Relaxed structures from a DFT study of interstitial O near the interface of amorphous SiO2 on amorphous InGaZnO4

They can include metastable forms and reference structures, such as a clean host or a free molecule. Learned potentials proposed many of the starting structures, and made any amorphous part.

A periodic cell (Ga20In20O151Si35Zn20, charge +1, net moment 1 μB), relaxed in r2SCAN:
246
Lattice="11 0 0 0 11 0 0 0 26.3236" pbc="T T T"
O 4.809 10.26 0.043
Si 9.327 10.039 0.128
O 7.641 9.919 0.214
O 6.812 1.851 0.441
O 9.783 0.504 0.517
O 4.79 3.739 0.534
O 1.548 7.477 0.542
O 2.228 2.567 0.72
Ga 6.312 0.124 0.758
Zn 0.433 5.843 0.767
O 2.157 10.489 0.81
Zn 8.833 2.028 0.919
In 5.44 5.734 0.891
O 9.538 6.07 0.994
O 6.687 7.378 1.087
O 10.017 8.986 1.174
In 8.613 7.579 1.964
Ga 0.907 8.7 1.963
Zn 2.944 3.926 2.071
In 1.908 1.032 2.201
O 8.994 3.313 2.26
O 1.037 4.738 2.272
O 6.056 10.771 2.513
O 4.297 5.388 2.648
Zn 4.613 9.384 2.761
Ga 10.665 3.627 2.946
O 2.694 8.463 2.851
O 10.928 7.451 3.117
O 0.731 10.246 3.141
O 0.366 1.977 3.247
O 5.977 2.848 3.177
O 3.509 10.943 3.339
O 3.084 2.544 3.47
Zn 7.83 2.539 3.605
Zn 3.653 6.984 3.736
O 8.146 8.564 3.71
Ga 5.546 4.524 3.796
O 7.015 5.634 3.939
Zn 7.394 10.304 3.918
In 5.033 1.207 4.035
Zn 0.747 5.919 4.061
Ga 2.237 9.869 4.177
O 8.55 0.839 4.259
O 5.127 8.198 4.268
O 10.34 4.518 4.573
In 10.639 0.619 4.679
In 9.946 8.201 4.828
O 2.437 6.134 4.946
Zn 6.816 7.406 4.923
Ga 2.571 2.223 5.226
O 6.131 10.874 5.302
O 1.75 0.575 5.396
O 4.767 4.585 5.46
In 8.365 4.957 5.46
O 7.296 3.138 5.58
O 2.669 9.022 5.716
O 10.62 9.844 5.787
O 4.276 1.907 5.935
O 8.593 6.977 5.881
Zn 5.006 9.3 6
O 0.207 6.988 6.096
O 10.119 1.856 6.339
O 1.869 3.581 6.297
Ga 3.169 4.998 6.312
In 7.944 1.246 6.413
Zn 10.87 3.651 6.421
Ga 1.905 7.546 6.536
Ga 5.62 3.5 6.755
O 6.212 7.935 6.957
O 9.452 4.784 7.323
In 1.995 10.493 7.271
O 8.192 10.472 7.441
O 3.036 6.412 7.458
Ga 10.024 6.627 7.53
O 6.141 1.826 7.631
O 6.617 4.908 7.633
O 4.235 10.142 7.601
Ga 4.511 0.958 7.697
Zn 10.057 9.817 7.668
O 4.011 3.92 7.916
Ga 7.522 8.82 7.905
O 2.74 1.284 8.178
O 1.551 8.617 8.17
O 9.226 8.117 8.301
Zn 10.358 1.652 8.396
Zn 5.658 6.603 8.382
O 8.491 2.224 8.471
Ga 2.394 3.048 8.464
O 0.325 10.998 8.489
Ga 7.953 4.031 8.635
O 0.549 3.26 8.743
O 0.38 6.146 8.78
Ga 6.804 1.477 9.442
In 2.284 6.975 9.417
O 4.348 7.634 9.502
O 6.846 9.104 9.61
O 5.018 0.721 9.7
Ga 10.769 4.679 9.678
In 4.761 9.611 9.778
O 6.615 3.31 9.936
Zn 4.83 4.114 9.874
O 8.937 4.919 9.942
Zn 0.917 9.666 10.013
O 3.118 3.041 10.252
O 6.266 6.098 10.423
O 3.47 5.562 10.588
O 2.832 10.128 10.744
O 7.659 0.703 10.869
In 8.353 9.637 10.935
O 10.298 10.35 10.864
In 3.128 1.134 10.994
O 1.373 8.014 11.091
Ga 7.912 5.855 11.232
O 0.526 4.984 11.334
Ga 4.768 6.736 11.328
O 9.755 2.534 11.418
Zn 2.35 4.273 11.539
O 8.945 7.315 11.668
Ga 10.559 0.914 11.841
In 7.728 2.658 11.845
O 1.258 1.621 11.968
O 4.758 8.516 12.031
O 5.689 2.514 12.351
In 0.127 6.922 12.357
Zn 10.556 3.851 12.619
O 7.592 4.651 12.593
In 2.686 8.943 12.733
O 7.572 9.489 12.859
O 3.585 1.113 13.067
O 4.557 5.731 13.077
O 9.907 0.074 13.419
O 2.176 6.876 13.39
Si 5.091 1.541 13.542
O 2.443 4.175 13.465
Ga 5.746 9.205 13.527
O 10.22 5.515 13.647
Zn 8.501 7.899 13.564
O 5.916 0.141 13.662
O 10.397 8.408 13.697
O 1.356 10.185 13.746
Zn 7.894 0.21 13.784
In 5.938 4.227 13.902
Si 3.103 5.632 13.896
In 1.884 2.041 13.999
O 8.2 2.118 14.024
O 10.841 2.701 14.146
Si 10.825 9.905 14.143
O 6.61 7.737 14.378
O 4.059 9.219 14.496
O 5.08 2.539 14.787
Si 9.452 2.57 14.984
Si 9.744 5.476 15.192
O 8.633 6.667 15.403
O 9.081 4.049 15.546
O 6.347 5.292 15.548
O 3.411 5.645 15.484
Si 6.977 6.732 15.612
O 10.373 10.048 15.711
O 2.077 2.03 15.98
O 0.022 5.724 16.135
Si 4.026 9.69 16.066
O 9.71 1.571 16.225
O 5.361 10.579 16.268
O 7.884 10.782 16.411
O 2.718 10.524 16.488
Si 9.49 0.025 16.642
Si 3.576 5.108 17.008
O 6.622 7.422 17.026
Si 2.443 1.003 17.136
O 4.378 3.732 17.069
O 4.176 8.449 17.076
Si 6.503 0.179 17.213
O 6.295 1.775 17.384
O 2.077 4.943 17.626
Si 0.571 5.525 17.627
Si 5.226 7.497 17.85
Si 4.944 2.511 17.93
O 3.766 1.405 18.005
O 4.433 6.104 17.963
O 1.242 0.922 18.22
O 9.877 10.781 18.183
O 0.567 6.999 18.305
O 10.577 4.562 18.481
O 6.497 10.514 18.691
Si 10.889 0.715 19.046
O 10.063 2.088 19.301
O 5.697 8.069 19.3
O 5.34 3.067 19.415
O 2.606 8.144 19.585
Si 10.329 3.601 19.748
Si 1.176 7.394 19.73
Si 5.871 9.595 19.853
O 4.357 10.007 20.288
O 0.232 0.039 20.467
O 3.1 3.95 20.462
O 0.184 8.397 20.523
O 1.411 6.054 20.6
O 0.619 3.563 20.712
Si 4.69 3.836 20.656
O 9.096 4.156 20.686
O 5.211 5.367 20.823
Si 3.344 8.878 20.832
Si 1.779 4.58 21.109
O 6.731 9.703 21.209
Si 0.618 9.743 21.33
O 4.071 7.715 21.722
O 2.199 9.638 21.684
O 4.986 3.035 22.035
Si 5.014 6.44 22.011
Si 8.811 3.982 22.257
O 6.515 6.944 22.316
O 7.561 3.022 22.544
O 1.924 4.697 22.722
O 10.865 9.817 22.742
Si 6.755 10.315 22.72
O 6.092 0.794 22.759
O 8.962 8.002 22.842
Si 6.124 2.38 22.96
O 10.151 3.421 22.988
O 8.337 10.544 23.026
O 8.544 5.4 23.07
Si 7.848 6.9 23.17
O 4.388 5.633 23.307
Si 9.459 9.461 23.399
O 6.093 9.342 23.808
Si 2.965 5.087 23.887
O 5.83 2.751 24.514
Si 10.687 3.33 24.488
O 8.853 1.564 24.567
O 0.913 2.347 24.722
O 2.336 6.331 24.742
O 3.086 3.735 24.791
O 7.523 6.97 24.771
O 9.695 9.438 24.993
O 3.118 0.943 25.147
O 2.852 9.078 25.109
O 9.278 2.652 25.259
O 10.699 4.718 25.312
Si 2.395 2.397 25.435
In 8.715 5.447 25.59
In 6.144 8.46 25.634
Si 2.752 7.561 25.729
Si 3.204 10.478 25.907
Si 6.067 3.152 26.056
O 7.048 4.459 26.2
O 4.307 7.241 26.193

A periodic cell (Ga20In20O151Si35Zn20), relaxed in r2SCAN:
246
Lattice="11 0 0 0 11 0 0 0 26.3236" pbc="T T T"
O 9.553 0.728 0.033
O 1.673 7.57 0.283
O 6.587 2.093 0.425
O 4.53 3.929 0.535
Ga 6.13 0.343 0.633
Zn 8.735 2.287 0.569
O 2.211 2.533 0.749
O 2.057 10.472 0.686
Zn 0.281 6.068 0.797
In 5.235 5.987 0.869
O 9.287 6.184 1.054
O 6.261 7.827 1.238
O 9.162 9.514 1.37
Ga 1.47 8.898 1.671
In 8.33 7.747 1.877
Zn 2.972 3.952 1.995
In 2.006 1.044 2.225
O 9.023 3.28 2.183
O 1.009 4.79 2.246
O 0.056 7.734 2.195
O 6.172 10.815 2.385
Zn 4.937 9.236 2.609
O 4.331 5.458 2.7
O 3 8.463 2.716
Ga 10.68 3.587 2.853
O 0.95 10.255 3.069
O 6.032 2.848 3.169
O 3.654 10.921 3.238
O 0.441 1.983 3.253
O 3.149 2.576 3.45
Zn 7.896 2.484 3.498
O 0.345 7.484 3.597
Zn 7.558 10.315 3.737
Ga 5.588 4.524 3.768
Zn 3.732 7.008 3.839
O 8.149 8.483 3.823
In 5.13 1.171 3.992
O 7.053 5.62 3.985
Zn 0.872 5.679 4.135
Ga 2.426 9.83 4.109
O 8.662 0.83 4.212
O 5.209 8.216 4.324
In 10.744 0.575 4.633
O 10.374 4.417 4.56
In 9.912 8.16 4.947
O 2.521 6.099 5.004
Zn 6.85 7.348 5.005
Ga 2.653 2.215 5.198
O 6.296 10.87 5.224
O 1.854 0.552 5.36
In 8.427 4.885 5.441
O 4.826 4.539 5.456
O 7.352 3.077 5.579
O 2.69 8.966 5.667
O 10.651 9.838 5.794
O 4.353 1.863 5.909
O 8.626 6.882 5.992
Zn 5.158 9.342 5.98
O 0.242 6.926 6.154
In 7.989 1.158 6.343
O 10.179 1.772 6.334
O 1.924 3.545 6.301
Zn 10.91 3.568 6.401
Ga 3.257 4.95 6.358
Ga 1.952 7.491 6.52
Ga 5.705 3.438 6.716
O 6.261 7.908 6.999
In 2.039 10.452 7.215
O 9.504 4.698 7.337
O 3.094 6.377 7.486
O 8.22 10.439 7.488
O 6.199 1.766 7.617
O 6.649 4.856 7.643
Ga 10.05 6.561 7.562
O 4.298 10.119 7.553
Ga 4.553 0.938 7.689
Zn 10.095 9.8 7.681
O 4.06 3.86 7.914
Ga 7.579 8.772 7.951
O 2.782 1.239 8.169
O 1.62 8.589 8.154
O 9.289 8.089 8.334
Zn 10.399 1.602 8.373
Zn 5.675 6.56 8.381
O 8.539 2.17 8.475
Ga 2.431 3.003 8.456
O 0.393 10.961 8.48
Ga 8.005 3.978 8.616
O 0.591 3.205 8.763
O 0.407 6.101 8.819
Ga 6.873 1.422 9.413
In 2.307 6.947 9.416
O 4.376 7.61 9.518
O 6.877 9.054 9.643
O 5.059 0.684 9.691
Ga 10.799 4.619 9.69
In 4.792 9.586 9.758
O 6.658 3.256 9.928
Zn 4.876 4.075 9.861
O 8.963 4.889 9.939
Zn 0.956 9.646 9.987
O 3.155 3.011 10.252
O 6.271 6.044 10.425
O 3.489 5.533 10.59
O 2.863 10.102 10.747
O 10.325 10.329 10.842
O 7.685 0.665 10.883
In 3.152 1.107 10.988
In 8.387 9.599 10.953
O 1.383 7.999 11.084
Ga 7.926 5.819 11.22
O 0.548 4.947 11.349
Ga 4.78 6.711 11.327
O 9.764 2.52 11.415
Zn 2.379 4.242 11.542
O 8.948 7.285 11.671
Ga 10.572 0.896 11.814
In 7.729 2.636 11.827
O 1.271 1.598 11.961
O 4.765 8.483 12.045
O 5.688 2.505 12.347
In 0.135 6.897 12.342
Zn 10.56 3.831 12.623
O 7.603 4.627 12.594
In 2.687 8.924 12.726
O 7.579 9.45 12.87
O 3.586 1.098 13.07
O 4.561 5.711 13.088
O 9.911 0.055 13.39
O 2.175 6.855 13.377
Si 5.094 1.526 13.534
O 2.453 4.155 13.476
Ga 5.74 9.186 13.533
O 5.918 0.123 13.622
O 10.219 5.5 13.643
Zn 8.499 7.862 13.575
Zn 7.897 0.191 13.744
O 10.399 8.388 13.68
O 1.354 10.166 13.75
In 5.946 4.21 13.902
Si 3.103 5.619 13.9
In 1.882 2.017 13.999
O 8.196 2.093 14.011
O 10.838 2.681 14.146
Si 10.818 9.887 14.128
O 6.59 7.734 14.41
O 4.039 9.209 14.497
O 5.085 2.52 14.783
Si 9.444 2.548 14.974
Si 9.732 5.456 15.183
O 8.618 6.648 15.388
O 9.063 4.029 15.528
O 3.386 5.673 15.492
O 6.335 5.277 15.553
Si 6.963 6.718 15.629
O 10.334 10.029 15.687
O 2.037 2.002 15.986
O 10.996 5.709 16.137
Si 4.014 9.7 16.061
O 9.696 1.552 16.217
O 5.331 10.625 16.203
O 7.857 10.777 16.412
O 2.699 10.511 16.511
Si 9.465 0.008 16.633
Si 3.544 5.143 17.02
O 4.327 3.753 17.055
O 6.636 7.391 17.058
O 4.218 8.482 17.088
Si 6.463 0.207 17.173
Si 2.418 0.994 17.156
O 6.274 1.806 17.325
O 2.044 4.992 17.638
Si 0.519 5.527 17.643
Si 4.928 2.534 17.899
Si 5.24 7.514 17.879
O 3.755 1.419 17.994
O 4.417 6.133 17.969
O 9.868 10.755 18.166
O 1.224 0.913 18.253
O 0.468 7.007 18.311
O 10.535 4.535 18.473
O 6.386 10.549 18.645
Si 10.852 0.696 19.057
O 10 2.06 19.291
O 5.706 8.108 19.324
O 5.373 3.09 19.364
O 2.516 8.15 19.583
Si 1.097 7.379 19.74
Si 10.292 3.572 19.753
Si 5.819 9.655 19.858
O 3.115 3.959 20.324
O 4.29 9.986 20.308
O 1.351 5.998 20.534
O 0.163 10.996 20.473
O 0.639 3.473 20.626
Si 4.699 3.86 20.596
O 0.114 8.353 20.581
O 9.114 4.161 20.726
O 5.209 5.393 20.768
Si 3.268 8.859 20.842
Si 1.777 4.522 21.006
O 6.721 9.931 21.159
Si 0.538 9.714 21.373
O 3.975 7.667 21.7
O 2.126 9.617 21.704
O 4.98 3.061 21.971
Si 4.971 6.427 21.988
Si 8.81 4.053 22.316
O 6.435 7 22.315
O 7.555 3.078 22.558
O 1.952 4.597 22.598
Si 6.698 10.437 22.718
O 8.844 8.065 22.833
O 10.784 9.819 22.785
O 6.062 0.916 22.911
Si 6.099 2.516 22.996
O 10.171 3.612 23.066
O 8.439 5.479 23.066
O 8.271 10.605 23.12
O 4.375 5.551 23.245
Si 7.749 6.958 23.206
Si 9.371 9.478 23.457
O 5.906 9.38 23.617
Si 2.899 5.098 23.781
O 2.29 6.49 24.372
O 5.719 3.037 24.495
Si 10.499 3.65 24.663
O 2.898 3.833 24.811
O 7.416 7.062 24.809
O 0.638 2.548 24.949
O 2.808 9.217 24.855
O 2.839 1.042 25.022
O 9.56 9.363 25.061
O 9.024 3.377 25.332
O 10.815 5.133 25.297
Si 2.177 2.5 25.445
Si 2.739 7.66 25.385
In 6.003 8.636 25.49
In 8.6 5.441 25.627
Si 3.071 10.583 25.723
O 4.287 7.321 25.844
O 7.306 10.281 26.025
Si 5.848 3.398 26.071
O 6.75 4.756 26.316
Si 8.966 10.269 26.299
O 4.63 10.466 26.259

A periodic cell (Ga20In20O151Si35Zn20, charge -1, net moment 1 μB), relaxed in r2SCAN:
246
Lattice="11 0 0 0 11 0 0 0 26.3236" pbc="T T T"
O 7.615 9.936 0.022
O 5.722 1.757 0.28
O 6.848 4.333 0.293
O 4.642 10.074 0.289
O 4.421 4.088 0.377
Zn 9.244 1.981 0.613
Zn 0.42 5.787 0.568
O 1.527 7.444 0.554
O 2.168 2.452 0.699
O 1.987 10.344 0.845
Ga 6.531 0.271 0.861
In 5.461 5.843 1.016
O 9.537 6.106 0.996
O 6.66 7.523 1.198
O 9.979 9.161 1.194
O 8.101 0.928 1.676
Zn 3.041 3.926 1.912
In 8.656 7.653 1.929
Ga 0.947 8.795 1.872
O 9.264 3.345 1.971
In 1.959 1.012 2.216
O 1.155 4.792 2.182
Zn 4.566 9.408 2.472
O 6.037 10.724 2.545
O 4.386 5.412 2.76
O 2.738 8.466 2.826
Ga 10.808 3.669 2.865
Zn 7.967 2.341 3.076
O 10.969 7.543 3.074
O 6.118 2.868 3.222
O 0.75 10.27 3.192
O 0.467 2.023 3.289
O 3.524 10.96 3.315
O 3.184 2.585 3.407
O 8.208 8.625 3.712
Ga 5.65 4.523 3.847
Zn 3.756 7.033 3.767
Zn 7.484 10.398 3.847
O 7.086 5.684 3.909
Zn 0.873 6 3.859
In 5.092 1.216 3.985
Ga 2.293 9.839 4.14
O 5.176 8.297 4.224
O 8.612 0.939 4.341
O 10.435 4.578 4.487
In 10.69 0.672 4.708
In 10.008 8.248 4.804
O 2.458 6.213 4.941
Zn 6.866 7.465 4.857
Ga 2.613 2.268 5.148
In 8.475 4.966 5.342
O 6.228 10.96 5.309
O 1.788 0.632 5.401
O 4.82 4.657 5.493
O 7.289 3.293 5.747
O 2.671 9.062 5.721
O 10.603 9.899 5.822
O 4.298 1.925 5.887
O 8.644 6.991 5.86
Zn 5.083 9.38 5.92
O 0.226 7.059 6.117
O 1.917 3.617 6.248
O 10.171 1.949 6.346
Ga 3.188 5.038 6.279
In 7.933 1.341 6.362
Zn 10.93 3.732 6.351
Ga 1.927 7.576 6.524
Ga 5.688 3.612 6.804
O 6.244 7.999 6.923
In 2.01 10.547 7.243
O 9.482 4.828 7.309
O 3.024 6.424 7.463
Ga 10.001 6.693 7.494
O 4.285 10.19 7.549
O 8.171 10.606 7.536
Ga 4.537 1.012 7.607
O 6.143 1.888 7.658
Zn 10.04 9.921 7.683
O 6.583 5.003 7.796
O 4.03 3.955 7.924
Ga 7.53 8.908 7.861
O 2.793 1.308 8.208
O 1.622 8.68 8.199
Zn 10.397 1.731 8.348
O 9.223 8.196 8.289
Zn 5.695 6.692 8.389
O 0.357 0.065 8.486
O 8.521 2.269 8.481
Ga 2.444 3.077 8.473
Ga 7.996 4.073 8.61
O 0.61 3.323 8.748
O 0.352 6.243 8.803
Ga 6.853 1.478 9.422
In 2.299 6.999 9.411
O 4.37 7.66 9.508
O 6.84 9.081 9.583
O 5.066 0.725 9.723
Ga 10.796 4.737 9.653
In 4.764 9.647 9.698
Zn 4.892 4.167 9.84
O 6.658 3.312 9.96
O 8.963 4.925 9.961
Zn 0.964 9.676 9.971
O 3.177 3.071 10.27
O 6.273 6.111 10.489
O 3.476 5.601 10.599
O 2.863 10.141 10.745
O 10.327 10.317 10.831
O 7.707 0.698 10.877
In 8.381 9.6 10.859
In 3.197 1.148 10.964
O 1.402 8.03 11.11
Ga 7.93 5.858 11.243
O 0.554 4.991 11.329
Ga 4.771 6.756 11.35
O 9.79 2.532 11.411
Zn 2.386 4.29 11.543
O 8.977 7.313 11.662
Ga 10.587 0.899 11.777
In 7.755 2.697 11.799
O 1.29 1.592 11.943
O 4.748 8.503 12.081
In 0.149 6.915 12.347
O 5.731 2.511 12.375
Zn 10.598 3.838 12.609
O 7.622 4.662 12.618
In 2.695 8.954 12.73
O 7.557 9.461 12.778
O 3.617 1.115 13.063
O 4.562 5.721 13.104
O 9.932 0.066 13.365
O 2.181 6.874 13.41
O 2.444 4.173 13.478
Zn 8.513 7.916 13.547
Ga 5.755 9.204 13.543
Zn 7.911 0.225 13.552
Si 5.12 1.539 13.554
O 10.229 5.502 13.636
O 5.936 0.13 13.674
O 10.407 8.401 13.684
O 1.367 10.183 13.776
In 5.96 4.225 13.908
Si 3.106 5.629 13.915
In 1.892 2.007 13.973
O 8.212 2.092 13.977
O 10.852 2.681 14.147
Si 10.822 9.903 14.125
O 6.678 7.798 14.445
O 4.074 9.217 14.533
O 5.106 2.535 14.802
Si 9.447 2.532 14.957
Si 9.75 5.433 15.179
O 8.666 6.638 15.439
O 9.057 4.012 15.509
O 6.344 5.327 15.542
O 3.405 5.662 15.508
Si 7.015 6.745 15.651
O 10.314 10.03 15.674
O 2.087 1.994 15.957
O 0.047 5.613 16.114
Si 4.045 9.687 16.099
O 9.672 1.535 16.207
O 5.356 10.606 16.302
O 2.722 10.497 16.529
O 7.867 10.729 16.566
Si 9.468 10.993 16.654
Si 3.593 5.123 17.027
Si 2.454 0.995 17.136
O 4.399 3.747 17.057
O 6.661 7.401 17.086
O 4.224 8.455 17.118
Si 6.478 0.182 17.29
O 6.308 1.788 17.411
Si 0.569 5.45 17.621
O 2.099 4.931 17.65
Si 4.95 2.528 17.932
Si 5.263 7.502 17.906
O 3.775 1.419 17.993
O 4.454 6.111 17.99
O 1.265 0.946 18.232
O 9.953 10.72 18.163
O 0.504 6.938 18.265
O 10.594 4.465 18.465
O 6.364 10.561 18.786
Si 10.918 0.673 19.048
O 10.046 2.014 19.299
O 5.315 3.085 19.413
O 5.712 8.088 19.361
O 2.522 8.053 19.598
Si 1.077 7.326 19.709
Si 10.335 3.525 19.755
Si 5.777 9.616 19.953
O 4.229 9.918 20.352
O 3.104 4.014 20.501
O 0.071 8.346 20.456
O 0.269 10.981 20.456
O 1.26 5.98 20.575
O 0.652 3.451 20.68
Si 4.689 3.816 20.689
O 9.12 4.087 20.683
O 5.275 5.317 20.887
Si 3.242 8.755 20.878
Si 1.728 4.544 21.128
Si 0.518 9.651 21.321
O 6.597 9.834 21.321
O 3.973 7.582 21.733
O 2.076 9.469 21.742
O 4.962 2.928 22.007
Si 4.951 6.346 22.095
Si 8.79 3.88 22.258
O 7.558 2.864 22.424
O 6.379 6.924 22.514
O 1.82 4.703 22.727
O 10.676 9.73 22.671
O 8.799 7.864 22.84
Si 6.628 10.327 22.89
Si 6.113 2.431 23.026
O 10.128 3.372 23.01
O 8.401 5.269 23.016
O 6.034 0.826 23.091
O 8.219 10.431 23.232
O 4.286 5.478 23.311
Si 7.752 6.73 23.304
Si 9.335 9.286 23.41
Si 2.879 4.931 23.921
O 5.88 9.309 23.868
O 5.881 3.172 24.45
Si 10.531 3.38 24.582
O 2.969 3.475 24.651
O 0.699 2.288 24.828
O 2.353 6.16 24.857
O 7.48 6.749 24.91
O 9.678 9.092 24.973
O 2.77 8.967 25.099
O 2.928 0.753 25.165
O 10.823 4.857 25.216
Si 2.22 2.226 25.409
O 9.111 3.049 25.353
In 6.076 8.487 25.706
In 8.606 5.103 25.824
Si 2.738 7.465 25.758
Si 3.116 10.323 25.974
O 9.895 0.458 26.127
Si 5.696 3.255 26.073
O 4.29 7.231 26.237
Si 9.298 9.98 26.278

A periodic cell (Ga20In20O151Si35Zn20, charge +1, net moment 1 μB), relaxed in HSE06:
246
Lattice="11 0 0 0 11 0 0 0 26.3236" pbc="T T T"
O 6.892 4.545 0.013
O 6.588 1.963 0.401
O 4.581 3.882 0.484
O 1.541 7.494 0.533
Ga 6.208 0.194 0.669
O 2.225 2.494 0.741
Zn 0.349 5.824 0.658
Zn 8.455 2.781 0.79
O 2.121 10.438 0.822
In 5.352 5.844 0.912
O 9.426 6.074 0.943
O 9.31 0.891 1.042
O 6.549 7.531 1.071
O 9.659 9.074 1.175
In 8.471 7.529 1.939
Zn 2.978 3.906 2.016
Ga 1.202 8.658 2.019
In 1.973 1.009 2.228
O 1.039 4.734 2.205
O 6.141 10.747 2.421
O 8.978 3.443 2.45
O 4.368 5.394 2.699
Zn 4.758 9.361 2.795
O 2.893 8.454 2.878
Ga 10.726 3.604 2.951
O 0.091 7.479 3.065
O 0.852 10.197 3.134
O 0.351 1.914 3.188
O 6.023 2.83 3.201
O 3.599 10.945 3.322
O 3.079 2.544 3.468
Zn 7.873 2.487 3.677
O 8.196 8.52 3.712
Ga 5.621 4.515 3.815
Zn 3.776 6.971 3.835
Zn 7.475 10.293 3.867
In 5.096 1.192 4.044
O 7.081 5.628 3.955
Zn 0.861 5.903 3.983
Ga 2.343 9.902 4.213
O 8.602 0.813 4.322
O 5.232 8.185 4.323
O 10.482 4.506 4.591
In 10.694 0.62 4.691
In 10.041 8.175 4.743
O 2.502 6.117 4.964
Zn 6.913 7.386 4.984
Ga 2.637 2.212 5.236
O 6.182 10.844 5.243
O 1.81 0.557 5.387
In 8.503 4.935 5.388
O 4.828 4.562 5.475
O 7.378 3.159 5.614
O 2.726 9.014 5.729
O 10.628 9.831 5.724
O 8.71 6.944 5.839
O 4.33 1.875 5.92
Zn 5.108 9.304 6.026
O 0.272 7.019 6.078
O 10.193 1.855 6.345
O 1.944 3.562 6.311
Ga 3.23 4.981 6.332
In 8.027 1.264 6.444
Zn 10.947 3.653 6.454
Ga 1.962 7.535 6.544
Ga 5.701 3.523 6.781
O 6.308 7.938 6.995
O 9.497 4.787 7.311
In 2.064 10.48 7.286
O 3.077 6.395 7.471
Ga 10.069 6.635 7.482
O 8.242 10.495 7.462
O 6.192 1.829 7.621
Zn 10.11 9.806 7.607
O 4.298 10.15 7.602
Ga 4.561 0.968 7.695
O 6.65 4.912 7.686
O 4.061 3.894 7.924
Ga 7.591 8.848 7.943
O 2.785 1.28 8.147
O 1.624 8.616 8.173
O 9.283 8.12 8.27
Zn 10.417 1.644 8.408
Zn 5.735 6.626 8.428
O 8.542 2.23 8.471
Ga 2.441 3.033 8.469
O 0.373 10.974 8.466
Ga 8.009 4.034 8.632
O 0.597 3.271 8.74
O 0.425 6.157 8.755
Ga 6.837 1.488 9.44
In 2.326 6.981 9.419
O 4.384 7.651 9.521
O 6.889 9.126 9.631
O 5.054 0.725 9.688
Ga 10.813 4.705 9.659
In 4.793 9.624 9.775
O 6.662 3.308 9.941
Zn 4.867 4.094 9.872
O 8.982 4.917 9.941
Zn 0.941 9.662 10.021
O 3.144 3.02 10.26
O 6.306 6.119 10.443
O 3.514 5.562 10.578
O 2.877 10.137 10.755
O 7.684 0.718 10.865
O 10.318 10.37 10.856
In 3.16 1.132 11.033
In 8.375 9.682 10.958
O 1.4 8.006 11.094
Ga 7.951 5.843 11.233
O 0.554 4.988 11.325
Ga 4.797 6.737 11.336
O 9.78 2.518 11.438
Zn 2.383 4.288 11.529
O 8.981 7.292 11.685
In 7.756 2.65 11.849
Ga 10.592 0.909 11.869
O 1.291 1.603 11.996
O 4.767 8.499 12.061
O 5.723 2.505 12.349
In 0.143 6.917 12.358
Zn 10.58 3.849 12.614
O 7.608 4.637 12.584
In 2.704 8.919 12.744
O 7.582 9.479 12.857
O 3.614 1.147 13.089
O 4.575 5.719 13.084
O 9.931 0.045 13.421
O 2.198 6.863 13.381
Si 5.13 1.548 13.547
O 2.467 4.175 13.459
Ga 5.757 9.199 13.545
O 10.236 5.505 13.646
Zn 8.515 7.889 13.567
O 5.93 0.135 13.659
O 10.411 8.386 13.702
Zn 7.909 0.19 13.804
O 1.37 10.137 13.753
In 5.971 4.235 13.9
Si 3.123 5.628 13.899
In 1.912 2.074 14.007
O 8.232 2.092 14.006
O 10.861 2.694 14.146
Si 10.841 9.877 14.15
O 6.646 7.77 14.429
O 4.071 9.215 14.507
O 5.144 2.55 14.783
Si 9.471 2.549 14.972
Si 9.75 5.448 15.185
O 8.65 6.643 15.411
O 9.078 4.024 15.525
O 6.353 5.309 15.536
O 3.404 5.648 15.488
Si 7.002 6.733 15.638
O 10.355 10.021 15.707
O 2.082 1.991 15.976
O 0.024 5.667 16.131
Si 4.039 9.686 16.073
O 9.718 1.545 16.207
O 5.356 10.602 16.255
O 7.875 10.784 16.428
O 2.723 10.495 16.511
Si 9.484 0.008 16.637
Si 3.568 5.115 17.011
Si 2.442 0.978 17.14
O 4.36 3.732 17.058
O 6.655 7.388 17.069
O 4.227 8.452 17.08
Si 6.488 0.189 17.216
O 6.287 1.782 17.386
O 2.071 4.947 17.629
Si 0.556 5.504 17.63
Si 4.929 2.513 17.917
Si 5.25 7.489 17.869
O 3.762 1.399 17.997
O 4.433 6.109 17.958
O 1.239 0.907 18.22
O 9.878 10.762 18.171
O 0.537 6.996 18.262
O 10.559 4.556 18.498
O 6.441 10.518 18.686
Si 10.879 0.706 19.031
O 10.043 2.072 19.268
O 5.698 8.076 19.322
O 5.311 3.068 19.398
O 2.563 8.143 19.57
Si 1.143 7.375 19.691
Si 10.286 3.579 19.751
Si 5.834 9.609 19.863
O 4.317 9.973 20.32
O 0.205 0.021 20.448
O 3.031 3.866 20.442
O 1.385 6.011 20.511
O 0.145 8.366 20.487
Si 4.62 3.795 20.637
O 0.563 3.528 20.719
O 9.059 4.097 20.706
O 5.085 5.336 20.815
Si 3.287 8.85 20.837
Si 1.728 4.549 21.073
O 6.709 9.816 21.198
Si 0.567 9.711 21.294
O 3.967 7.668 21.728
O 2.135 9.61 21.682
O 4.941 2.98 21.994
Si 4.898 6.387 22.017
Si 8.782 3.924 22.285
O 6.397 6.886 22.303
O 7.518 2.971 22.527
O 1.859 4.734 22.666
O 8.812 7.952 22.667
O 10.756 9.766 22.676
Si 6.677 10.335 22.74
O 6.037 0.81 22.917
Si 6.071 2.409 22.973
O 8.45 5.361 23.046
O 10.096 3.407 23.067
Si 7.744 6.844 23.122
O 8.256 10.505 23.129
O 4.297 5.576 23.315
Si 9.355 9.349 23.287
O 5.947 9.293 23.706
Si 2.848 5.068 23.874
O 5.727 2.936 24.475
Si 10.499 3.459 24.638
O 2.278 6.35 24.706
O 7.463 6.961 24.729
O 2.891 3.7 24.759
O 0.657 2.381 24.938
O 9.613 9.135 24.879
O 2.893 0.925 25.087
O 2.76 9.094 25.054
O 10.821 4.968 25.19
Si 2.202 2.383 25.445
O 9.067 3.208 25.39
In 8.659 5.387 25.508
In 6.011 8.47 25.532
Si 2.689 7.579 25.669
Si 3.1 10.489 25.857
Si 5.863 3.283 26.033
O 4.245 7.279 26.124
O 9.732 0.416 26.219
Si 9.095 9.805 26.226
O 7.477 10.046 26.209
O 4.713 10.34 26.273
